Relaxed structures from a DFT study of these cases:
- C on Si's site with added H near the interface of HfO2/SiO2 on Si0.75Ge0.25(001) strained to Si
- C on Si's site near the interface of HfO2/SiO2 on Si0.75Ge0.25(001) strained to Si

They can include metastable forms and reference structures, such as a clean host or a free molecule. Learned potentials proposed many of the starting structures, and made any amorphous part.

A periodic cell (Ge22H5Hf33O130Si100, charge +1), relaxed in r2SCAN:
290
Lattice="10.8885 0 0 0 10.8885 0 1.0626 -0.3853 38.1647" pbc="T T T"
O 2.836 2.764 0.101
O 8.308 8.136 0.146
Si 4.046 3.858 0.21
Si 9.474 9.27 0.186
Si 1.583 1.748 0.313
Si 1.994 7.046 0.272
Si 4.066 9.381 0.252
Si 7.194 6.983 0.384
Si 7.501 1.799 0.469
Si 9.137 3.571 0.469
Ge 2.816 0.043 1.507
Si 0.243 8.133 1.482
Si 8.515 0.052 1.624
Si 5.676 2.771 1.595
Si 3.068 5.503 1.624
Ge 5.586 8.19 1.617
Ge 8.281 5.383 1.712
Ge 0.054 2.749 1.752
Si 4.295 1.346 2.896
Si 9.786 6.788 2.926
Ge 1.549 4.208 2.972
Si 1.516 9.519 2.953
Ge 7.02 9.617 2.96
Si 6.907 4.089 3.127
Si 4.332 6.809 3.088
Si 9.759 1.294 3.169
Ge 2.911 2.689 4.297
Si 2.922 8.206 4.349
Ge 8.401 8.16 4.335
Si 5.613 0.044 4.363
Si 8.336 2.713 4.42
Si 0.164 5.493 4.392
Si 5.644 5.487 4.5
Si 0.253 10.837 4.456
Si 4.274 4.034 5.703
Si 1.499 6.893 5.688
Si 1.583 1.356 5.791
Si 6.969 1.373 5.753
Si 9.722 4.093 5.774
Si 7.049 6.827 5.819
Si 9.738 9.519 5.769
Si 4.281 9.56 5.763
Ge 2.635 5.226 6.904
Ge 8.364 0.017 7.13
Si 11.071 2.705 7.146
Si 5.715 8.255 7.144
Si 2.968 0.051 7.165
Ge 5.609 2.721 7.156
Si 8.414 5.478 7.173
Ge 11.061 8.157 7.184
H 3.715 6.079 7.836
Si 9.729 1.365 8.543
Ge 7.004 4.13 8.542
Ge 1.573 9.58 8.54
Si 4.295 1.372 8.593
Si 1.485 4.048 8.595
Si 9.72 6.804 8.607
Si 7.04 9.569 8.585
Si 4.538 7.035 8.761
Si 5.699 0.045 9.95
Si 11.047 0.01 9.926
Si 2.967 2.795 9.918
Ge 8.359 2.711 9.962
Si 5.705 5.464 10.025
Si 11.086 5.462 9.968
Ge 2.941 8.232 10.019
Si 8.379 8.197 9.963
Si 1.561 1.407 11.152
Si 9.702 4.12 11.308
Si 4.391 9.599 11.334
Si 7.008 1.355 11.418
Si 4.312 4.125 11.388
Si 1.567 6.801 11.353
Si 7.035 6.854 11.351
Si 9.709 9.554 11.376
Ge 2.968 0.136 12.547
Ge 11.059 2.665 12.563
Si 2.983 5.541 12.735
Ge 8.365 5.482 12.748
Si 11.107 8.186 12.705
Si 8.342 -0.016 12.819
Si 5.671 2.741 12.789
Ge 5.693 8.206 12.783
Ge 1.565 4.075 13.904
Si 1.657 9.604 13.893
Si 4.3 1.348 14.117
Si 9.774 1.325 14.086
Si 9.771 6.86 14.124
Si 6.992 4.109 14.194
Si 4.244 6.922 14.212
Ge 7.044 9.537 14.383
Si 0.548 0.175 15.321
Si 2.642 2.512 15.261
Si 10.937 5.213 15.275
Si 8.718 2.967 15.353
Si 3.262 8.778 15.381
Si 5.061 10.427 15.436
Si 5.84 5.763 15.477
Si 8.262 7.842 15.658
O 1.574 1.374 15.75
O 9.827 4.102 15.814
O 7.069 6.757 15.891
H 0.835 5.805 16.375
O 3.053 3.324 16.596
O 8.182 2.183 16.678
O 11.185 10.237 16.715
H 5.303 -0.029 16.841
O 2.467 8.645 16.836
O 5.106 5.424 16.887
O 8.899 8.084 17.146
Si 1.27 9.36 17.703
O 6.471 3.555 18.021
Si 2.587 3.384 18.15
Si 7.851 2.716 18.178
O 1.061 3.974 18.25
O 10.03 5.906 18.157
Si 5.314 4.654 18.291
Si 9.784 7.492 18.388
O 11.218 8.244 18.394
O 2.683 1.899 18.749
O 9.219 3.469 18.66
O 3.826 4.222 18.807
Si 10.495 4.49 18.829
O 1.963 10.268 18.84
O 7.424 1.508 19.134
O 5.959 5.572 19.453
Si 2.065 0.757 19.699
O 8.995 7.727 19.805
O 0.562 1.276 20.051
O 6.659 10.067 20.14
Si 7.522 0.542 20.418
O 10.719 4.746 20.393
O 9.122 0.261 20.582
O 2.929 0.564 21.04
Si 6.386 5.186 20.975
Si 10.381 1.03 21.215
O 7.828 4.523 21.236
Si 9.189 7.988 21.401
Hf 5.991 8.8 21.481
O 5.278 4.153 21.591
O 6.383 6.66 21.672
O 10.364 8.951 21.739
O 7.073 1.203 21.811
O 3.244 5.749 21.819
Hf 9.707 4.458 22.005
O 4.141 8.221 22.033
O 10.022 2.414 22.057
O 9.314 6.577 22.25
O 7.851 8.574 22.224
O 2.849 3.131 22.322
O 1.542 7.69 22.306
Si 3.882 4.357 22.35
O 11.031 0.274 22.495
Si 3.006 7.177 22.526
O 5.378 10.276 22.738
Hf 3.146 1.026 22.956
O 11.287 4.809 23.307
Hf 0.687 9.226 23.284
O 2.576 9.946 23.448
Hf 7.573 6.635 23.503
Hf 6.572 0.842 23.701
O 4.899 1.954 23.747
O 1.582 1.805 23.891
O 3.832 4.593 24.007
O 6.463 5.003 23.976
Hf 10.427 1.53 24.119
O 8.853 4.856 24.11
O 8.401 1.976 24.165
O 3.338 7.2 24.202
O 5.87 7.611 24.199
Hf 1.839 3.82 24.333
Hf 4.428 9.187 24.288
O 11.456 7.818 24.817
Hf 10.423 6.024 24.896
O 10.628 10.591 24.89
O 8.726 7.446 24.951
Hf 5.03 5.915 25.14
O 6.211 10.138 25.051
O 3.707 0.329 25.213
Hf 7.494 3.598 25.17
O 10.99 3.066 25.414
O 1.372 5.47 25.628
O 6.574 1.661 25.709
Hf 4.535 2.192 25.883
O 2.708 3.001 26.056
O 5.579 4.003 26.086
Hf 2.147 7.307 26.166
O 3.707 8.763 26.188
O 6.692 6.26 26.478
O 3.751 6.014 26.665
O 8.593 9.757 26.681
O 9.78 5.981 26.769
Hf 6.809 -0.26 26.917
Hf 8.288 7.575 26.944
Hf 10.511 10.409 26.944
O 1.445 0.765 27.005
O 1.269 9.108 27.024
O 7.987 3.744 27.064
Hf 3.009 10.464 27.06
O 9.913 1.442 27.185
Hf 0.927 2.704 27.31
O 4.68 0.876 27.51
O 6.486 8.798 27.713
Hf 6.498 4.903 28.046
O 1.932 6.889 28.227
O 9.962 7.93 28.18
O 7.256 1.116 28.35
O 10.379 3.898 28.36
Hf 8.865 2.481 28.53
O 2.229 3.775 28.475
O 4.893 3.65 28.604
Hf 3.366 5.457 28.644
O 8.011 6.157 28.706
Hf 9.943 5.84 28.905
O 5.211 6.371 29.004
O 2.758 9.705 29.02
O 10.608 10.32 29.029
Hf 0.822 8.498 29.13
Hf 5.586 1.865 29.354
O 0.911 1.851 29.505
Hf 5.755 8.31 29.542
O 7.284 3.452 29.557
O 5.395 10.463 29.811
O 3.718 1.49 30.055
O 11.055 6.923 30.274
O 9.262 1.865 30.43
Hf 2.345 2.951 30.351
O 2.893 5.098 30.534
O 7.372 8.188 30.521
Hf 10.886 0.475 30.736
Hf 3.593 10.344 30.67
O 9.521 4.649 30.893
O 4.39 8.451 31.045
O 0.909 9.347 31.04
O 5.84 2.484 31.393
Hf 7.915 3.225 31.542
O 1.935 0.841 31.757
O 1.041 3.673 31.805
Si 10.562 4.488 32.107
Si 7.695 8.392 32.089
O 3.488 3.364 32.225
O 7.059 4.911 32.221
Hf 11.147 7.851 32.283
O 9.868 0.075 32.432
O 2.376 7.197 32.414
O 9.155 7.831 32.367
O 7.443 9.939 32.463
Hf 2.497 5.169 32.601
Si 4.819 2.584 32.662
O 7.795 1.695 32.794
O 11.217 5.797 32.778
O 6.483 7.576 32.905
O 3.202 9.822 32.858
Si 8.394 0.23 33.069
Si 2.737 0.46 33.141
O 4.248 1.105 33.052
O 4.707 5.925 33.09
Hf 4.039 7.935 33.105
O 9.743 3.57 33.211
Si 6.356 5.923 33.23
O 5.427 3.307 33.998
O 11.193 8.702 34.084
O 1.911 0.767 34.461
O 2.416 5.164 34.571
O 7.168 5.823 34.647
O 8.25 0.042 34.697
Si 9.961 3.419 34.865
O 3.402 7.581 34.974
O 11.488 2.873 35.215
O 8.777 2.488 35.423
O 9.619 4.895 35.42
O 9.247 7.454 35.399
O 3.473 2.529 35.493
Si 5.099 2.781 35.517
Si 10.749 8.117 35.507
Si 1.938 1.952 35.571
Si 8.472 6.045 35.595
Si 2.422 6.418 35.582
Si 7.79 1.22 35.697
O 6.177 1.55 35.667
O 11.808 6.957 35.894
O 5.434 3.774 36.778
O 10.802 9.197 36.762
O 1.839 1.263 37.042
O 2.831 5.835 37.058
O 7.852 5.978 37.103
O 8.105 0.75 37.209
H 5.788 9.568 37.216
H 10.714 3.64 37.331
O 4.022 7.888 37.959

A periodic cell (Ge22H5Hf33O130Si100, net moment 1 μB), relaxed in r2SCAN:
290
Lattice="10.8885 0 0 0 10.8885 0 1.0626 -0.3853 38.1647" pbc="T T T"
O 2.834 2.781 0.076
O 8.306 8.151 0.124
Si 4.038 3.882 0.219
Si 9.47 9.289 0.196
Si 1.584 1.766 0.324
Si 1.995 7.071 0.286
Si 4.064 9.403 0.267
Si 7.195 7 0.398
Si 7.495 1.821 0.485
Si 9.133 3.59 0.483
Ge 2.817 0.067 1.528
Si 0.243 8.157 1.487
Si 8.507 0.07 1.633
Si 5.67 2.8 1.602
Si 3.056 5.521 1.639
Ge 5.582 8.206 1.628
Ge 8.287 5.406 1.729
Ge 0.058 2.774 1.763
Si 4.29 1.389 2.911
Si 9.806 6.803 2.935
Ge 1.552 4.22 3.001
Si 1.511 9.54 2.966
Ge 7.02 9.63 2.969
Si 6.9 4.117 3.14
Si 4.326 6.826 3.101
Si 9.756 1.314 3.173
Ge 2.938 2.738 4.346
Ge 8.408 8.162 4.332
Si 5.612 0.077 4.357
Si 8.333 2.736 4.431
Si 0.177 5.518 4.422
Si 2.903 8.22 4.368
Si 0.249 -0.026 4.468
Si 5.63 5.503 4.521
Si 1.519 6.884 5.735
Si 4.269 9.607 5.745
Si 1.576 1.39 5.797
Si 6.957 1.401 5.76
Si 4.227 4.126 5.778
Si 9.712 4.12 5.789
Si 7.032 6.871 5.814
Si 9.723 9.541 5.763
Ge 8.346 0.025 7.133
Ge 2.809 5.477 7.125
Si 5.673 8.298 7.119
Si 2.952 0.068 7.165
Si 11.085 2.746 7.159
Ge 5.6 2.758 7.164
Si 8.377 5.491 7.188
Ge 11.044 8.175 7.17
H 5.489 5.672 7.43
Si 4.554 6.595 8.293
Si 9.766 1.343 8.521
Ge 1.614 9.529 8.533
Si 4.295 1.378 8.588
Si 1.523 4.104 8.564
Ge 7.025 4.098 8.588
Si 9.72 6.802 8.6
Si 7.014 9.562 8.572
Si 5.689 0.034 9.946
Si 11.067 -0.031 9.916
Si 2.952 2.797 9.908
Ge 3.036 8.088 9.894
Si 8.356 8.181 9.947
Ge 8.395 2.655 9.97
Si 5.67 5.429 10.037
Si 11.088 5.449 9.963
Si 1.564 1.384 11.132
Si 9.712 4.098 11.298
Si 1.589 6.801 11.312
Si 7.002 6.83 11.327
Si 4.379 9.519 11.263
Si 7.011 1.327 11.414
Si 4.306 4.093 11.399
Si 9.704 9.529 11.357
Ge 2.958 0.072 12.503
Ge 11.073 2.648 12.563
Si 2.971 5.524 12.723
Ge 8.346 5.453 12.721
Si 11.11 8.164 12.682
Si 8.343 -0.042 12.815
Si 5.67 2.708 12.787
Ge 5.689 8.195 12.772
Ge 1.572 4.057 13.91
Si 1.649 9.577 13.884
Si 4.29 1.296 14.078
Si 9.776 1.306 14.074
Si 9.761 6.832 14.091
Si 6.987 4.083 14.183
Si 4.241 6.901 14.195
Ge 7.044 9.514 14.377
Si 2.649 2.478 15.244
Si 0.549 0.159 15.313
Si 8.718 2.95 15.341
Si 10.927 5.193 15.257
Si 3.261 8.752 15.37
Si 5.058 10.401 15.424
Si 5.842 5.745 15.461
Si 8.262 7.814 15.639
O 1.572 1.357 15.759
O 9.821 4.085 15.822
O 7.072 6.729 15.899
H 0.807 5.801 16.363
O 3.085 3.272 16.592
O 8.186 2.169 16.677
O 11.188 10.223 16.716
H 5.282 -0.043 16.83
O 2.473 8.63 16.838
O 5.109 5.405 16.88
O 8.906 8.054 17.135
Si 1.274 9.343 17.694
O 6.489 3.553 18.039
Si 2.604 3.357 18.134
Si 7.863 2.704 18.171
O 1.078 3.953 18.242
O 10.039 5.887 18.173
Si 5.319 4.643 18.281
Si 9.79 7.476 18.375
O 11.221 8.229 18.395
O 9.235 3.445 18.668
O 2.692 1.881 18.761
O 3.836 4.2 18.803
Si 10.512 4.467 18.82
O 1.957 10.248 18.849
O 7.434 1.499 19.135
O 5.95 5.567 19.453
Si 2.064 0.738 19.697
O 9.002 7.718 19.8
O 0.563 1.265 20.055
O 6.661 10.062 20.146
Si 7.525 0.538 20.418
O 10.737 4.716 20.391
O 9.122 0.25 20.597
O 2.922 0.55 21.047
Si 6.385 5.179 20.968
Si 10.384 1.023 21.219
O 7.83 4.522 21.239
Si 9.194 7.979 21.393
Hf 5.994 8.791 21.477
O 5.281 4.147 21.597
O 6.38 6.651 21.672
O 10.363 8.944 21.746
O 7.071 1.201 21.812
O 3.246 5.744 21.824
Hf 9.714 4.453 21.993
O 4.142 8.218 22.04
O 10.024 2.406 22.064
O 9.321 6.57 22.247
O 7.853 8.561 22.219
O 2.849 3.127 22.327
O 1.543 7.684 22.312
Si 3.885 4.352 22.352
O 11.035 0.269 22.5
Si 3.007 7.172 22.53
O 5.385 10.267 22.739
Hf 3.143 1.021 22.955
O 11.287 4.804 23.308
Hf 0.687 9.222 23.287
Hf 7.577 6.626 23.496
O 2.578 9.94 23.455
Hf 6.573 0.838 23.699
O 4.899 1.949 23.745
O 1.583 1.802 23.895
O 3.834 4.587 24.01
O 6.464 4.998 23.979
Hf 10.428 1.527 24.121
O 8.854 4.852 24.113
O 8.402 1.97 24.168
O 3.341 7.195 24.206
O 5.873 7.606 24.2
Hf 1.84 3.817 24.334
Hf 4.432 9.181 24.288
O 11.455 7.816 24.821
Hf 10.423 6.021 24.895
O 8.724 7.443 24.949
O 10.627 10.589 24.895
Hf 5.032 5.912 25.143
O 6.211 10.136 25.054
O 3.708 0.328 25.215
Hf 7.496 3.596 25.172
O 10.992 3.063 25.418
O 1.373 5.469 25.628
O 6.574 1.66 25.709
Hf 4.535 2.19 25.881
O 2.71 2.999 26.06
O 5.581 4.001 26.089
Hf 2.149 7.306 26.17
O 3.707 8.762 26.189
O 6.691 6.262 26.481
O 3.752 6.013 26.667
O 8.592 9.759 26.682
O 9.782 5.984 26.769
Hf 6.809 -0.255 26.919
Hf 8.289 7.576 26.943
Hf 10.511 10.408 26.949
O 1.445 0.764 27.007
O 1.272 9.109 27.027
O 7.988 3.747 27.064
Hf 3.01 10.464 27.061
O 9.913 1.441 27.191
Hf 0.929 2.704 27.316
O 4.682 0.878 27.511
O 6.483 8.805 27.716
Hf 6.501 4.906 28.049
O 1.936 6.893 28.229
O 9.965 7.936 28.177
O 7.257 1.122 28.352
O 10.381 3.903 28.36
Hf 8.867 2.485 28.535
O 2.231 3.779 28.477
O 4.895 3.658 28.61
Hf 3.37 5.46 28.65
O 8.014 6.163 28.706
Hf 9.946 5.844 28.909
O 5.215 6.377 29.006
O 2.761 9.711 29.023
O 10.609 10.324 29.032
Hf 0.825 8.502 29.135
Hf 5.587 1.87 29.362
O 0.912 1.856 29.503
Hf 5.753 8.318 29.546
O 7.288 3.46 29.559
O 5.398 10.475 29.817
O 3.717 1.498 30.052
O 11.058 6.928 30.271
O 9.267 1.872 30.431
Hf 2.344 2.959 30.358
O 2.893 5.102 30.536
O 7.37 8.197 30.522
Hf 10.887 0.48 30.742
Hf 3.594 10.354 30.676
O 9.524 4.66 30.888
O 4.388 8.46 31.044
O 0.909 9.353 31.043
O 5.837 2.498 31.393
Hf 7.916 3.236 31.55
O 1.935 0.849 31.756
O 1.039 3.68 31.807
Si 10.561 4.497 32.108
Si 7.697 8.396 32.092
O 3.486 3.371 32.227
O 7.057 4.922 32.221
Hf 11.15 7.861 32.297
O 9.867 0.085 32.433
O 2.377 7.204 32.414
O 9.157 7.834 32.358
O 7.448 9.944 32.466
Hf 2.498 5.176 32.613
Si 4.818 2.594 32.668
O 7.791 1.698 32.782
O 11.218 5.806 32.777
O 6.483 7.583 32.905
O 3.198 9.83 32.856
O 4.249 1.109 33.04
Si 8.393 0.238 33.076
Si 2.735 0.469 33.145
O 4.707 5.935 33.091
Hf 4.038 7.943 33.115
O 9.735 3.582 33.206
Si 6.357 5.93 33.237
O 5.427 3.317 33.998
O 11.183 8.719 34.084
O 1.909 0.777 34.461
O 2.419 5.182 34.574
O 7.168 5.832 34.65
O 8.243 0.058 34.7
Si 9.957 3.431 34.868
O 3.397 7.596 34.97
O 11.486 2.883 35.201
O 8.766 2.503 35.407
O 9.618 4.911 35.41
O 9.241 7.467 35.387
O 3.468 2.543 35.474
Si 5.095 2.797 35.526
Si 10.74 8.135 35.515
Si 1.936 1.963 35.578
Si 8.47 6.058 35.607
Si 2.418 6.435 35.595
Si 7.784 1.235 35.708
O 6.172 1.563 35.662
O 11.8 6.969 35.875
O 5.428 3.796 36.775
O 10.8 9.213 36.761
O 1.839 1.278 37.042
O 2.827 5.861 37.063
O 7.855 5.99 37.108
O 8.107 0.773 37.212
H 5.779 9.593 37.226
H 10.694 3.646 37.331
O 4.027 7.906 37.955

A periodic cell (Ge22H5Hf33O130Si100, charge -1), relaxed in r2SCAN:
290
Lattice="10.8885 0 0 0 10.8885 0 1.0626 -0.3853 38.1647" pbc="T T T"
O 2.849 2.757 0.052
O 8.342 8.112 0.102
Si 4.066 3.842 0.225
Si 9.502 9.254 0.203
Si 1.608 1.736 0.333
Si 2.059 7.059 0.287
Si 4.111 9.387 0.296
Si 7.228 6.969 0.405
Si 7.517 1.76 0.484
Si 9.152 3.537 0.483
Si 0.296 8.129 1.47
Ge 2.838 0.042 1.55
Si 8.538 0.025 1.644
Si 5.688 2.728 1.585
Si 3.101 5.492 1.644
Ge 5.62 8.171 1.644
Ge 8.325 5.368 1.721
Ge 0.083 2.743 1.773
Si 4.305 1.365 2.946
Si 9.869 6.771 2.908
Ge 1.581 4.202 3.006
Si 1.524 9.514 2.977
Ge 7.045 9.596 2.99
Si 6.923 4.051 3.098
Si 4.359 6.8 3.119
Si 9.781 1.277 3.182
Ge 8.498 8.142 4.285
Si 5.624 0.032 4.374
Ge 2.942 2.726 4.375
Si 8.355 2.705 4.42
Si 0.214 5.501 4.431
Si 2.926 8.197 4.364
Si 5.666 5.411 4.469
Si 0.266 10.838 4.484
Si 7.283 6.605 5.612
Si 1.58 1.372 5.832
Si 6.974 1.372 5.754
Si 4.265 4.109 5.798
Si 9.753 4.078 5.773
Si 1.569 6.861 5.754
Si 9.744 9.513 5.785
Si 4.226 9.61 5.76
H 6.394 7.575 6.524
Ge 8.344 -0.001 7.132
Si 2.957 0.054 7.185
Si 0.202 2.734 7.155
Ge 5.607 2.719 7.157
Si 8.471 5.416 7.18
Ge 2.903 5.493 7.162
Ge 11.07 8.152 7.183
Si 5.322 8.527 7.47
Si 9.711 1.382 8.526
Si 1.524 4.126 8.549
Ge 6.981 4.144 8.545
Si 4.28 1.379 8.603
Si 4.228 6.847 8.614
Si 9.706 6.814 8.604
Ge 1.559 9.583 8.562
Si 6.987 9.622 8.629
Si 11.006 0.02 9.913
Si 2.934 2.821 9.896
Si 5.61 5.495 9.944
Si 8.343 8.207 9.935
Si 5.672 0.077 9.985
Ge 8.33 2.713 9.955
Si 11.074 5.466 9.954
Ge 2.901 8.189 10.019
Si 1.53 1.42 11.129
Si 9.676 4.133 11.283
Si 6.962 6.86 11.287
Si 4.347 9.584 11.307
Si 6.967 1.396 11.444
Si 4.279 4.148 11.365
Si 1.494 6.83 11.377
Si 9.657 9.576 11.361
Ge 2.927 0.131 12.517
Ge 11.032 2.681 12.547
Ge 8.306 5.501 12.69
Si 2.939 5.556 12.717
Si 11.032 8.213 12.714
Si 8.309 0.01 12.814
Si 5.626 2.787 12.791
Ge 5.656 8.214 12.764
Ge 1.531 4.091 13.901
Si 1.608 9.623 13.888
Si 9.745 1.347 14.079
Si 4.255 1.359 14.084
Si 9.691 6.872 14.104
Si 6.957 4.149 14.179
Si 4.205 6.931 14.196
Ge 7.007 9.556 14.364
Si 2.61 2.52 15.243
Si 10.884 5.237 15.242
Si 0.518 0.203 15.318
Si 8.684 3.002 15.325
Si 3.226 8.79 15.355
Si 5.018 10.441 15.406
Si 5.808 5.791 15.467
Si 8.209 7.861 15.647
O 1.543 1.397 15.784
O 9.79 4.126 15.835
O 7 6.806 15.947
H 0.765 5.847 16.35
O 3.055 3.317 16.594
O 8.137 2.225 16.665
O 11.157 10.267 16.731
H 5.249 -0.017 16.818
O 2.441 8.656 16.835
O 5.091 5.405 16.888
O 8.87 8.094 17.149
Si 1.247 9.373 17.683
Si 2.576 3.389 18.13
O 6.444 3.546 18.112
Si 7.838 2.723 18.168
O 1.048 3.976 18.245
O 10.008 5.918 18.185
Si 5.286 4.66 18.292
Si 9.763 7.51 18.37
O 11.194 8.264 18.403
O 9.204 3.471 18.675
O 2.672 1.912 18.762
O 3.799 4.232 18.821
Si 10.483 4.493 18.809
O 1.941 10.266 18.85
O 7.459 1.486 19.119
O 5.921 5.595 19.463
Si 2.051 0.759 19.683
O 8.983 7.742 19.811
O 11.439 1.282 20.057
O 6.66 10.066 20.148
Si 7.524 0.544 20.411
O 10.716 4.731 20.387
O 9.116 0.246 20.623
O 2.912 0.568 21.038
Si 6.374 5.187 20.964
Si 10.381 1.028 21.223
O 7.819 4.531 21.241
Si 9.184 7.987 21.399
Hf 5.993 8.789 21.467
O 5.276 4.15 21.598
O 6.374 6.654 21.683
O 7.058 1.214 21.8
O 3.241 5.75 21.825
O 10.351 8.949 21.769
Hf 9.707 4.457 21.986
O 10.021 2.41 22.072
O 4.143 8.222 22.054
O 7.842 8.565 22.23
O 2.841 3.134 22.328
Si 3.879 4.356 22.349
O 9.314 6.575 22.253
O 1.541 7.69 22.314
O 11.044 0.276 22.5
Si 3.004 7.176 22.533
O 5.386 10.266 22.733
Hf 3.138 1.023 22.942
O 11.283 4.804 23.308
Hf 0.687 9.228 23.291
Hf 7.572 6.624 23.499
O 2.58 9.946 23.453
Hf 6.571 0.84 23.687
O 4.894 1.946 23.741
O 1.586 1.802 23.898
O 3.832 4.59 24.008
O 6.461 4.992 23.979
Hf 10.429 1.53 24.121
O 8.851 4.853 24.118
O 8.401 1.967 24.167
O 3.337 7.194 24.208
O 5.871 7.6 24.212
Hf 1.838 3.817 24.331
Hf 4.434 9.181 24.284
O 11.456 7.818 24.823
Hf 10.423 6.022 24.891
O 10.629 10.588 24.894
O 8.724 7.442 24.951
O 6.22 10.134 25.045
Hf 5.032 5.907 25.144
O 3.716 0.32 25.22
Hf 7.496 3.593 25.17
O 10.994 3.061 25.419
O 1.373 5.468 25.626
O 6.573 1.656 25.702
Hf 4.535 2.181 25.878
O 2.712 2.997 26.057
O 5.581 3.995 26.09
Hf 2.152 7.302 26.169
O 3.712 8.757 26.189
O 6.698 6.252 26.481
O 3.753 6.007 26.666
O 8.599 9.754 26.683
O 9.787 5.98 26.767
Hf 6.813 -0.26 26.911
Hf 8.294 7.569 26.944
Hf 10.518 10.402 26.948
O 1.453 0.758 27.003
O 1.278 9.103 27.028
O 7.993 3.739 27.061
Hf 3.017 10.456 27.065
O 9.922 1.435 27.188
Hf 0.938 2.697 27.316
O 4.69 0.872 27.51
O 6.487 8.8 27.708
Hf 6.508 4.896 28.049
O 1.946 6.889 28.229
O 9.968 7.929 28.179
O 7.265 1.116 28.344
O 10.388 3.896 28.355
Hf 8.875 2.477 28.533
O 2.239 3.775 28.474
O 4.903 3.65 28.611
Hf 3.377 5.454 28.652
O 8.02 6.153 28.705
Hf 9.952 5.835 28.91
O 5.223 6.37 29.001
O 2.768 9.706 29.026
O 10.618 10.317 29.029
Hf 0.83 8.492 29.137
Hf 5.598 1.862 29.361
O 0.925 1.85 29.496
Hf 5.762 8.31 29.542
O 7.3 3.452 29.557
O 5.413 10.469 29.815
O 3.727 1.489 30.045
O 11.07 6.913 30.265
O 9.281 1.864 30.423
Hf 2.357 2.951 30.355
O 2.907 5.089 30.535
O 7.38 8.176 30.513
Hf 10.901 0.471 30.74
Hf 3.61 10.346 30.678
O 9.538 4.649 30.885
O 4.4 8.451 31.035
O 0.913 9.34 31.042
O 5.847 2.489 31.387
Hf 7.929 3.226 31.551
O 1.945 0.835 31.75
O 1.051 3.666 31.802
Si 10.573 4.482 32.108
Si 7.709 8.38 32.083
O 3.499 3.356 32.225
O 7.069 4.912 32.215
O 9.171 7.82 32.345
Hf 11.164 7.847 32.304
O 9.878 0.072 32.422
O 2.392 7.188 32.406
O 7.46 9.93 32.442
Hf 2.511 5.16 32.619
Si 4.831 2.577 32.668
O 7.8 1.679 32.765
O 11.232 5.79 32.775
O 3.206 9.813 32.845
O 6.497 7.57 32.9
O 4.261 1.086 33.016
Si 8.402 0.221 33.065
Si 2.745 0.452 33.142
O 4.723 5.921 33.087
Hf 4.051 7.927 33.114
O 9.746 3.564 33.199
Si 6.373 5.916 33.239
O 5.445 3.29 33.996
O 11.196 8.701 34.084
O 1.922 0.754 34.457
O 2.443 5.17 34.572
O 7.187 5.815 34.645
O 8.253 0.03 34.681
Si 9.975 3.406 34.87
O 3.411 7.585 34.959
O 11.508 2.86 35.184
O 8.782 2.47 35.387
O 9.632 4.886 35.403
O 9.262 7.442 35.373
O 3.488 2.514 35.454
Si 5.116 2.769 35.531
Si 10.757 8.114 35.521
Si 1.955 1.937 35.583
Si 8.488 6.037 35.613
Si 2.442 6.42 35.601
Si 7.806 1.201 35.706
O 6.194 1.531 35.653
O 11.82 6.944 35.862
O 5.452 3.766 36.77
O 10.823 9.19 36.758
O 1.86 1.252 37.04
O 2.869 5.852 37.057
O 7.872 5.969 37.107
O 8.152 0.722 37.193
H 10.706 3.567 37.318
H 5.836 9.6 37.269
O 4.097 7.885 37.931
